Relaxed structures: Pnnm PtGe2(010) on F-43m GaP(110)

6 cells of PtGe2(010) on 5 of GaP(110), with [101] along [1-1-2]; the film is strained by +4.0% and −1.1% in the plane and −0.9% along its normal. The learned potential PET-MAD placed the film on the substrate, for up to three pairs of terminations. DFT then relaxed up to 6 Å on each side of the interface, with the rest of the substrate held and the rest of the film rigid, and the same atoms of each slab alone.

The interface (50 Ga, 48 Ge, 50 P and 24 Pt atoms), relaxed in r2SCAN+rVV10:
172
Lattice="3.8427 5.4344 0 -11.5282 10.8689 0 0 0 43.2" pbc="T T F"
P -0.006 1.202 6.653
P -3.849 6.637 6.653
P -0.006 6.637 6.653
P -7.692 12.071 6.653
P -3.849 12.071 6.653
Ga -1.927 2.338 7.253
Ga -5.77 7.773 7.253
Ga -1.927 7.773 7.253
Ga -9.613 13.207 7.253
Ga -5.77 13.207 7.253
Ga 0 0.001 8.703
Ga -3.843 5.435 8.703
Ga 0 5.435 8.703
Ga -7.686 10.87 8.703
Ga -3.843 10.87 8.703
P -1.924 4.078 8.789
P 1.919 4.078 8.789
P -9.609 9.512 8.789
P -5.766 9.512 8.789
P -1.923 9.512 8.789
P -0.001 1.336 10.68
Ga -1.92 2.704 10.717
P -3.843 6.77 10.68
P -0.001 6.77 10.68
Ga -5.763 8.138 10.717
Ga -1.92 8.138 10.717
P -7.686 12.204 10.68
P -3.843 12.204 10.68
Ga -9.606 13.572 10.717
Ga -5.763 13.572 10.717
Ga 0 0 12.616
P -1.921 4.076 12.616
P 1.921 4.076 12.616
Ga -3.843 5.434 12.616
Ga 0 5.434 12.616
P -9.607 9.51 12.616
P -5.764 9.51 12.616
P -1.921 9.51 12.616
Ga -7.685 10.869 12.616
Ga -3.843 10.869 12.616
P 0 1.359 14.537
Ga -1.921 2.717 14.537
Ga 1.921 2.717 14.537
P -3.843 6.793 14.537
P 0 6.793 14.537
Ga -5.764 8.152 14.537
Ga -1.921 8.152 14.537
P -7.685 12.227 14.537
P -3.843 12.227 14.537
Ga -5.764 13.586 14.537
Ga 0 0 16.459
P -1.921 4.076 16.459
P 1.921 4.076 16.459
Ga -3.843 5.434 16.459
Ga 0 5.434 16.459
P -9.607 9.51 16.459
P -5.764 9.51 16.459
P -1.921 9.51 16.459
Ga -7.685 10.869 16.459
Ga -3.843 10.869 16.459
P 0 1.359 18.38
Ga -1.921 2.717 18.38
Ga 1.921 2.717 18.38
P -3.843 6.793 18.38
P 0 6.793 18.38
Ga -5.764 8.152 18.38
Ga -1.921 8.152 18.38
P -7.685 12.227 18.38
P -3.843 12.227 18.38
Ga -5.764 13.586 18.38
Ga 0.01 5.345 20.215
P -1.929 4.041 20.305
P 1.916 3.976 20.349
Ga -3.836 5.416 20.303
Ga 3.799 5.399 20.313
P -5.759 9.525 20.328
P -1.943 9.543 20.259
P -9.585 9.587 20.299
Ga -3.865 10.895 20.275
Ga -7.641 10.944 20.383
P -0.024 6.777 22.022
Ga -1.932 8.089 22.082
P -3.848 12.365 22.112
Ga -1.949 2.659 22.22
P -3.828 6.741 22.232
Ga -5.688 8.135 22.242
P -0.076 1.229 22.314
Ga -9.657 13.451 22.302
Ga -5.765 13.752 22.257
P -7.592 12.285 22.396
Ga -0.303 5.375 23.8
Ga -3.751 10.781 23.752
P -1.819 9.495 23.924
P 1.568 3.983 24.149
P -2.105 3.942 24.163
P -5.499 9.324 24.249
P -9.252 9.746 24.23
Ga -3.824 5.526 24.291
Ga 3.09 5.759 24.424
Ga -7.161 10.97 24.394
Ge -0.893 6.16 26.035
Ge -2.295 8.583 26.009
Ge -8.835 8.344 26.068
Ge -3.634 11.391 26.09
Ge 0.556 3.346 26.228
Ge -10.205 10.816 26.253
Pt -0.696 1.261 26.73
Pt -1.868 3.88 26.66
Pt -3.355 6.36 26.663
Pt -4.655 9.134 26.666
Pt -6.1 11.586 26.724
Pt -7.24 14.089 27.076
Ge -4.359 4.136 27.443
Ge -5.671 6.85 27.485
Ge 0.823 7.074 27.532
Ge -7.049 9.351 27.494
Ge -8.438 11.998 27.505
Ge 2.201 4.421 27.681
Ge -1.197 4.278 29.015
Ge -2.516 6.863 29.008
Ge -3.797 9.511 28.979
Ge -5.103 12.118 29.026
Ge 0.208 1.628 29.093
Ge -6.388 14.782 29.246
Pt -6.545 6.292 29.802
Pt -0.138 6.53 29.825
Pt -7.824 8.875 29.817
Pt -1.439 9.089 29.77
Pt -9.145 11.499 29.822
Pt 1.111 3.911 29.886
Ge 2.248 6.015 30.542
Ge -2.904 3.248 30.553
Ge -4.192 5.862 30.564
Ge -5.46 8.523 30.565
Ge -6.791 11.169 30.588
Ge -8.232 13.818 30.615
Ge 0.222 3.093 32.095
Ge -1.059 5.811 32.095
Ge -8.745 8.528 32.095
Ge -2.34 8.528 32.095
Ge -10.026 11.245 32.095
Ge -3.621 11.245 32.095
Pt -0.819 0.898 32.895
Pt -2.1 3.615 32.895
Pt -3.381 6.333 32.895
Pt -4.662 9.05 32.895
Pt -5.943 11.767 32.895
Pt -7.224 14.484 32.895
Ge 1.945 4.117 33.604
Ge -5.74 6.835 33.604
Ge 0.664 6.834 33.604
Ge -7.021 9.552 33.604
Ge -0.616 9.552 33.604
Ge -8.302 12.269 33.604
Ge 0.103 1.435 35.189
Ge -1.177 4.152 35.189
Ge -2.458 6.87 35.189
Ge -10.144 9.587 35.189
Ge -3.739 9.587 35.189
Ge -5.02 12.304 35.189
Pt 1.156 3.63 35.886
Pt -6.529 6.348 35.886
Pt -0.125 6.348 35.886
Pt -7.81 9.065 35.886
Pt -1.406 9.065 35.886
Pt -9.091 11.782 35.886
Ge -2.947 3.063 36.556
Ge -4.228 5.78 36.556
Ge 2.176 5.78 36.556
Ge -5.509 8.497 36.556
Ge -6.79 11.214 36.556
Ge -8.071 13.932 36.556

The strained slab of Pnnm PtGe2(010) alone (48 Ge and 24 Pt atoms), relaxed in r2SCAN+rVV10:
72
Lattice="3.8427 5.4344 0 -11.5282 10.8689 0 0 0 24" pbc="T T F"
Ge -1.007 5.88 6.704
Ge -8.751 8.252 6.754
Ge -2.339 8.589 6.767
Ge -3.582 11.104 6.922
Ge 0.266 3.477 7.21
Ge -10.297 10.989 7.291
Pt -3.264 6.426 7.636
Pt -5.9 11.545 7.64
Pt -0.807 1.364 7.717
Pt -2.154 3.856 7.715
Pt -4.638 8.967 7.664
Pt -7.132 14.092 7.713
Ge -7.045 9.367 8.246
Ge 2.273 4.412 8.323
Ge -5.681 6.761 8.281
Ge 0.658 6.979 8.277
Ge -0.671 9.649 8.271
Ge -8.284 12.018 8.264
Ge -1.226 4.244 9.943
Ge -2.496 6.896 9.9
Ge -3.785 9.53 9.897
Ge -5.083 12.195 9.866
Ge 0.139 1.539 9.998
Ge -6.373 14.809 9.951
Pt 1.129 3.788 10.579
Pt -6.575 6.312 10.599
Pt -0.156 6.45 10.626
Pt -7.83 8.947 10.613
Pt -1.431 9.089 10.621
Pt -9.145 11.557 10.57
Ge -2.936 3.172 11.405
Ge -4.225 5.86 11.392
Ge 2.186 5.93 11.39
Ge -5.498 8.524 11.397
Ge -6.801 11.206 11.39
Ge -8.166 13.869 11.399
Ge 0.234 3.103 12.901
Ge -1.047 5.821 12.901
Ge -8.732 8.538 12.901
Ge -2.328 8.538 12.901
Ge -10.013 11.255 12.901
Ge -3.608 11.255 12.901
Pt -0.807 0.908 13.701
Pt -2.087 3.625 13.701
Pt -3.368 6.343 13.701
Pt -4.649 9.06 13.701
Pt -5.93 11.777 13.701
Pt -7.211 14.494 13.701
Ge 1.958 4.127 14.411
Ge -5.727 6.844 14.411
Ge 0.677 6.844 14.411
Ge -7.008 9.562 14.411
Ge -0.604 9.562 14.411
Ge -8.289 12.279 14.411
Ge 0.116 1.445 15.995
Ge -1.165 4.162 15.995
Ge -2.445 6.88 15.995
Ge -10.131 9.597 15.995
Ge -3.726 9.597 15.995
Ge -5.007 12.314 15.995
Pt 1.169 3.64 16.693
Pt -6.517 6.357 16.693
Pt -0.112 6.357 16.693
Pt -7.798 9.075 16.693
Pt -1.393 9.075 16.693
Pt -9.079 11.792 16.693
Ge -2.934 3.073 17.362
Ge -4.215 5.79 17.362
Ge 2.189 5.79 17.362
Ge -5.496 8.507 17.362
Ge -6.777 11.224 17.362
Ge -8.058 13.941 17.362
